Relaxed crystal structures

AuGeNbO5 (R-3m), relaxed in r2SCAN:
{"group": "R-3m", "cell": {"a": 5.639, "c": 22.592}, "sites": [["Au", "6c", 0, 0, 0.2085], ["Ge", "6c", 0, 0, 0.0757], ["Nb", "6c", 0, 0, 0.38], ["O", "3a", 0, 0, 0], ["O", "9e", 0.5, 0, 0], ["O", "18h", 0.1651, 0.8349, 0.5645]]}

AuGeNbO5 (P3), relaxed in r2SCAN:
{"group": "P3", "cell": {"a": 5.078, "c": 12.857}, "sites": [["Au", "3d", 0.3328, 0.001, 0], ["O", "3d", 0.3832, -0.0013, 0.1601], ["Ge", "1b", "1/3", "2/3", 0.2357], ["Ge", "1c", "2/3", "1/3", 0.2349], ["O", "3d", 0.66, 0.0021, 0.3168], ["Nb", "1a", 0, 0, 0.4028], ["O", "3d", 0.2815, -0.0504, 0.4928], ["Nb", "1b", "1/3", "2/3", 0.5691], ["O", "3d", 0.6803, -0.0055, 0.6755], ["Ge", "1a", 0, 0, 0.7573], ["Nb", "1c", "2/3", "1/3", 0.7504], ["O", "3d", 0.3261, 0.0514, 0.8389]]}

AuGeNbO5 (Pca21), relaxed in r2SCAN:
{"group": "Pca2_1", "cell": {"a": 5.637, "b": 13.065, "c": 4.989}, "sites": [["O", "4a", 0.1297, 0.0047, 0.42], ["Ge", "4a", 0.0966, 0.0787, 0.7503], ["O", "4a", 0.1512, 0.1558, 0.0697], ["O", "4a", 0.8771, 0.1691, 0.6113], ["Nb", "4a", 0.9399, 0.2547, 0.2798], ["O", "4a", 0.1312, 0.3526, 0.3992], ["O", "4a", 0.8422, 0.3302, 0.9658], ["Au", "4a", 0.1325, 0.5099, 0.431]]}

AuGeNbO5 (Cm), relaxed in r2SCAN:
{"group": "Cm", "cell": {"a": 4.908, "b": 14.867, "c": 5.998, "beta": 91.22}, "sites": [["Au", "4b", 0, 0.2033, 0], ["Ge", "2a", 0.1826, 0, 0.8155], ["Ge", "2a", 0.6672, 0, 0.1491], ["Nb", "4b", 0.0017, 0.3202, 0.4988], ["O", "2a", 0.3185, 0, 0.0848], ["O", "2a", 0.8327, 0, 0.8873], ["O", "4b", 0.1785, 0.2129, 0.3209], ["O", "4b", 0.1971, 0.4045, 0.3158], ["O", "4b", 0.3076, 0.0924, 0.6694], ["O", "4b", 0.3225, 0.2882, 0.6782]]}

AuGeNbO5 (P21/c), relaxed in r2SCAN:
{"group": "P2_1/c", "cell": {"a": 14.218, "b": 4.742, "c": 5.566, "beta": 102.93}, "sites": [["Ge", "4e", 0.0846, 0.019, 0.9137], ["O", "4e", 0.0332, 0.6933, 0.6469], ["O", "4e", 0.1393, 0.2942, 0.1741], ["O", "4e", 0.1985, 0.8081, 0.9632], ["Nb", "4e", 0.269, -0.0184, 0.6921], ["O", "4e", 0.3195, 0.2586, 0.9929], ["O", "4e", 0.3739, 0.7695, 0.8132], ["Au", "4e", 0.475, 0.2502, 0.1023]]}

AuGeNbO5 (P21/c), relaxed in r2SCAN:
{"group": "P2_1/c", "cell": {"a": 13.204, "b": 5.632, "c": 5.075, "beta": 91.73}, "sites": [["Ge", "4e", 0.0847, 0.1054, 0.8796], ["O", "4e", 0.0088, 0.142, 0.1836], ["O", "4e", 0.1562, 0.1328, 0.5639], ["O", "4e", 0.1761, 0.8887, 0.0358], ["Nb", "4e", 0.259, 0.93, 0.3712], ["O", "4e", 0.3333, 0.846, 0.6984], ["O", "4e", 0.3526, 0.1311, 0.261], ["Au", "4e", 0.5084, 0.1334, 0.2541]]}

AuGeNbO5 (P-1), relaxed in r2SCAN:
{"group": "P-1", "cell": {"a": 5.625, "b": 5.428, "c": 15.486, "alpha": 84.77, "beta": 95.63, "gamma": 91.57}, "sites": [["Nb", "2i", 0.861, 0.8867, 0.0854], ["Nb", "2i", 0.3701, 0.3891, 0.0872], ["O", "2i", 0.1291, 0.1233, 0.056], ["O", "2i", 0.6446, 0.6056, 0.0529], ["O", "2i", 0.1532, 0.6187, 0.094], ["O", "2i", 0.6331, 0.1079, 0.0759], ["O", "2i", 0.8764, 0.8262, 0.2088], ["O", "2i", 0.4651, 0.3164, 0.2078], ["Ge", "2i", 0.0425, 0.7219, 0.3052], ["Ge", "2i", 0.3516, 0.2276, 0.3066], ["O", "2i", 0.3059, 0.9062, 0.3083], ["O", "2i", 0.0911, 0.4032, 0.3071], ["O", "2i", 0.9072, 0.7941, 0.3969], ["O", "2i", 0.5398, 0.3026, 0.3975], ["Au", "2i", 0.1699, 0.7615, 0.5049], ["Au", "2i", 0.6667, 0.7357, 0.4943]]}

AuGeNbO5 (P3), relaxed in r2SCAN:
{"group": "P3", "cell": {"a": 5.075, "c": 38.511}, "sites": [["Au", "3d", 0.3306, -0.0021, 0], ["O", "3d", 0.383, -0.0009, 0.0533], ["Ge", "1b", "1/3", "2/3", 0.0787], ["Ge", "1c", "2/3", "1/3", 0.0784], ["O", "3d", 0.659, 0.0019, 0.1056], ["Nb", "1a", 0, 0, 0.1346], ["O", "3d", 0.2769, 0.9445, 0.1645], ["Nb", "1b", "1/3", "2/3", 0.1904], ["O", "3d", 0.6884, 0.0227, 0.2244], ["Ge", "1a", 0, 0, 0.2488], ["Ge", "1c", "2/3", "1/3", 0.249], ["O", "3d", 0.3344, 0.0114, 0.2762], ["Nb", "1b", "1/3", "2/3", 0.3051], ["O", "3d", 0.6655, 0.943, 0.3351], ["Nb", "1a", 0, 0, 0.361], ["O", "3d", 0.3562, 0.0011, 0.3949], ["Ge", "1b", "1/3", "2/3", 0.4193], ["Ge", "1c", "2/3", "1/3", 0.4195], ["O", "3d", 0.6567, 0.001, 0.4467], ["Nb", "1a", 0, 0, 0.4757], ["O", "3d", 0.2816, 0.9497, 0.5055], ["Nb", "1b", "1/3", "2/3", 0.5312], ["O", "3d", 0.6799, 0.9926, 0.5664], ["Ge", "1a", 0, 0, 0.594], ["Nb", "1c", "2/3", "1/3", 0.5913], ["O", "3d", 0.3287, 0.0538, 0.621], ["Au", "3d", 0.3286, -0.003, 0.6749], ["O", "3d", 0.2846, 0.9457, 0.7281], ["Nb", "1a", 0, 0, 0.7598], ["Ge", "1b", "1/3", "2/3", 0.7543], ["O", "3d", 0.643, 0.9556, 0.7836], ["Au", "3d", 0.6651, -0.0022, 0.8377], ["O", "3d", 0.7221, 0.0534, 0.8907], ["Ge", "1a", 0, 0, 0.9164], ["Nb", "1c", "2/3", "1/3", 0.923], ["O", "3d", 0.3075, 0.0173, 0.946]]}

AuGeNbO5 (P-3), relaxed in r2SCAN:
{"group": "P-3", "cell": {"a": 5.085, "c": 25.682}, "sites": [["Nb", "1a", 0, 0, 0], ["O", "6g", 0.335, 0.0004, 0.0428], ["Ge", "2d", "1/3", "2/3", 0.0838], ["Ge", "2d", "2/3", "1/3", 0.0841], ["O", "6g", 0.6137, -0.0011, 0.121], ["Au", "6g", 0.668, 0.0017, 0.2016], ["O", "6g", 0.7264, 0.0547, 0.2817], ["Ge", "2c", 0, 0, 0.3218], ["Nb", "2d", "2/3", "1/3", 0.328], ["O", "6g", 0.3133, 0.9946, 0.3633], ["Nb", "2d", "1/3", "2/3", 0.4182], ["O", "6g", 0.6663, 0.956, 0.4548], ["Nb", "1b", 0, 0, 0.5]]}

AuGeNbO5 (P21), relaxed in r2SCAN:
{"group": "P2_1", "cell": {"a": 13.125, "b": 4.969, "c": 5.83, "beta": 88.31}, "sites": [["O", "2a", 0.0061, 0.4542, 0.1384], ["O", "2a", 0.0074, 0.9118, 0.3531], ["Ge", "2a", 0.0746, 0.786, 0.069], ["Nb", "2a", 0.097, 0.2761, 0.4244], ["O", "2a", 0.1554, 0.0886, 0.1306], ["O", "2a", 0.173, 0.5867, 0.4019], ["O", "2a", 0.1679, 0.6054, 0.9002], ["O", "2a", 0.1781, 0.0711, 0.6095], ["Nb", "2a", 0.2655, 0.2935, 0.9337], ["Ge", "2a", 0.2775, 0.7893, 0.5697], ["O", "2a", 0.3524, 0.4135, 0.1311], ["O", "2a", 0.3508, 0.92, 0.3472], ["O", "2a", 0.3307, 0.9612, 0.8301], ["O", "2a", 0.3313, 0.4711, 0.6572], ["Au", "2a", 0.5099, 0.4349, 0.1332], ["Au", "2a", 0.5054, 0.9362, 0.3699]]}

Au2ZrGeNbAsO10 (P21), no spin, relaxed in r2SCAN:
{"group": "P2_1", "cell": {"a": 13.223, "b": 4.971, "c": 5.909, "beta": 89.24}, "sites": [["O", "2a", 0.0052, 0.4542, 0.1382], ["O", "2a", 0.011, 0.9105, 0.3415], ["Ge", "2a", 0.0743, 0.789, 0.0711], ["Zr", "2a", 0.0943, 0.2764, 0.422], ["O", "2a", 0.1606, 0.0804, 0.1222], ["O", "2a", 0.1807, 0.6054, 0.4191], ["O", "2a", 0.1669, 0.594, 0.9162], ["O", "2a", 0.1877, 0.0615, 0.6246], ["Nb", "2a", 0.2586, 0.2819, 0.9244], ["As", "2a", 0.2775, 0.7904, 0.5639], ["O", "2a", 0.3542, 0.3837, 0.1108], ["O", "2a", 0.3507, 0.9019, 0.3508], ["O", "2a", 0.3384, 0.9584, 0.8154], ["O", "2a", 0.3307, 0.4808, 0.6565], ["Au", "2a", 0.5067, 0.4231, 0.1352], ["Au", "2a", 0.5074, 0.9296, 0.3722]]}

AuGeNbO5 (Pca21), relaxed in r2SCAN:
{"group": "Pca2_1", "cell": {"a": 5.627, "b": 26.132, "c": 4.979}, "sites": [["O", "4a", 0.1331, 0.0028, 0.42], ["Ge", "4a", 0.1012, 0.0395, 0.7504], ["O", "4a", 0.133, 0.0769, 0.077], ["O", "4a", 0.8709, 0.0819, 0.587], ["Ge", "4a", 0.9032, 0.1183, 0.2525], ["O", "4a", 0.848, 0.1572, 0.9349], ["O", "4a", 0.1237, 0.1634, 0.3905], ["Nb", "4a", 0.0594, 0.2064, 0.7219], ["O", "4a", 0.8688, 0.2555, 0.6011], ["O", "4a", 0.1574, 0.2441, 0.0365], ["Au", "4a", 0.8679, 0.334, 0.5721], ["Au", "4a", 0.1325, 0.3243, 0.0695], ["O", "4a", 0.1368, 0.4034, 0.0942], ["O", "4a", 0.8473, 0.414, 0.5474], ["Nb", "4a", 0.9443, 0.4508, 0.2304], ["O", "4a", 0.8646, 0.4963, 0.9069]]}

AuGeNbO5 (P3), relaxed in r2SCAN:
{"group": "P3", "cell": {"a": 5.115, "c": 12.715}, "sites": [["Au", "3d", 0.3335, -0.0005, 0], ["O", "3d", 0.3984, 0.9969, 0.1616], ["Ge", "1b", "1/3", "2/3", 0.2407], ["Nb", "1c", "2/3", "1/3", 0.2563], ["O", "3d", 0.6712, 0.9829, 0.3227], ["Ge", "1a", 0, 0, 0.4171], ["O", "3d", 0.2831, 0.9565, 0.4922], ["Nb", "1b", "1/3", "2/3", 0.5625], ["O", "3d", 0.6801, 0.9945, 0.6756], ["Ge", "1a", 0, 0, 0.7587], ["Nb", "1c", "2/3", "1/3", 0.7444], ["O", "3d", 0.3286, 0.0589, 0.8394]]}

AuGeNbO5 (Pbca), relaxed in r2SCAN:
{"group": "Pbca", "cell": {"a": 26.141, "b": 5.638, "c": 4.973}, "sites": [["O", "8c", 0.2523, 0.1301, 0.2443], ["Ge", "8c", 0.2894, 0.0961, 0.5743], ["O", "8c", 0.328, 0.151, 0.8942], ["O", "8c", 0.3344, 0.8766, 0.4337], ["Nb", "8c", 0.3776, 0.9401, 0.1037], ["O", "8c", 0.4262, 0.1289, 0.2332], ["O", "8c", 0.4149, 0.8452, 0.785], ["Au", "8c", 0.5051, 0.1306, 0.2494]]}

CuGeNbO5 (P3), no spin, relaxed in r2SCAN:
{"group": "P3", "cell": {"a": 5.036, "c": 12.431}, "sites": [["Cu", "3d", 0.3281, 0.0032, 0], ["O", "3d", 0.3825, -0.001, 0.1458], ["Ge", "1b", "1/3", "2/3", 0.2247], ["Ge", "1c", "2/3", "1/3", 0.2243], ["O", "3d", 0.6597, 0.0016, 0.3092], ["Nb", "1a", 0, 0, 0.3989], ["O", "3d", 0.2858, -0.0458, 0.4926], ["Nb", "1b", "1/3", "2/3", 0.5716], ["O", "3d", 0.6798, -0.0059, 0.6827], ["Ge", "1a", 0, 0, 0.7674], ["Nb", "1c", "2/3", "1/3", 0.7611], ["O", "3d", 0.3251, 0.0484, 0.8531]]}

CuGeNbO5 (Pca21), no spin, relaxed in r2SCAN:
{"group": "Pca2_1", "cell": {"a": 5.534, "b": 12.676, "c": 4.928}, "sites": [["O", "4a", 0.1313, 0.0054, 0.42], ["Ge", "4a", 0.0932, 0.0823, 0.7503], ["O", "4a", 0.1532, 0.163, 0.0689], ["O", "4a", 0.8723, 0.1762, 0.6117], ["Nb", "4a", 0.9459, 0.2665, 0.2848], ["O", "4a", 0.137, 0.3682, 0.4114], ["O", "4a", 0.8431, 0.344, 0.969], ["Cu", "4a", 0.1444, 0.5104, 0.4414]]}

AuGeNbO5 (P21/c), relaxed in r2SCAN:
{"group": "P2_1/c", "cell": {"a": 10.987, "b": 5.821, "c": 6.784, "beta": 99.14}, "sites": [["Au", "4e", 0.0012, 0.0458, 0.2477], ["Ge", "4e", 0.3571, 0.7463, 0.5867], ["Nb", "4e", 0.3071, 0.1953, 0.8208], ["O", "4e", 0.1293, 0.2022, 0.7766], ["O", "4e", 0.3028, 0.0485, 0.1115], ["O", "4e", 0.3099, 0.0448, 0.532], ["O", "4e", 0.3154, 0.6623, 0.3249], ["O", "4e", 0.4827, 0.219, 0.8664]]}

CuGeNbO5 (P21/c), no spin, relaxed in r2SCAN:
{"group": "P2_1/c", "cell": {"a": 10.476, "b": 5.748, "c": 6.843, "beta": 99.57}, "sites": [["Cu", "4e", 0.001, 0.0498, 0.2482], ["Ge", "4e", 0.3529, 0.7471, 0.5865], ["Nb", "4e", 0.2939, 0.1955, 0.8192], ["O", "4e", 0.1075, 0.1985, 0.7728], ["O", "4e", 0.2899, 0.046, 0.1089], ["O", "4e", 0.2957, 0.0436, 0.5307], ["O", "4e", 0.3111, 0.6625, 0.325], ["O", "4e", 0.4791, 0.2248, 0.8665]]}

AuGeNbO5 (P21/c), relaxed in r2SCAN+rVV10:
{"group": "P2_1/c", "cell": {"a": 10.937, "b": 5.833, "c": 6.74, "beta": 99.78}, "sites": [["Au", "4e", 0.0013, 0.0438, 0.2464], ["Ge", "4e", 0.3554, 0.7461, 0.5829], ["Nb", "4e", 0.307, 0.1949, 0.8159], ["O", "4e", 0.1284, 0.204, 0.7698], ["O", "4e", 0.3024, 0.0493, 0.1074], ["O", "4e", 0.3105, 0.0452, 0.5272], ["O", "4e", 0.3116, 0.663, 0.3196], ["O", "4e", 0.4837, 0.2165, 0.866]]}

AuGeNbO5 (Pca21), relaxed in r2SCAN+rVV10:
{"group": "Pca2_1", "cell": {"a": 5.603, "b": 13.051, "c": 4.969}, "sites": [["O", "4a", 0.1303, 0.0047, 0.42], ["Ge", "4a", 0.0957, 0.0788, 0.7503], ["O", "4a", 0.1522, 0.1562, 0.0691], ["O", "4a", 0.8749, 0.1689, 0.6114], ["Nb", "4a", 0.9413, 0.255, 0.2809], ["O", "4a", 0.1331, 0.3527, 0.4043], ["O", "4a", 0.844, 0.3302, 0.9647], ["Au", "4a", 0.1319, 0.51, 0.433]]}
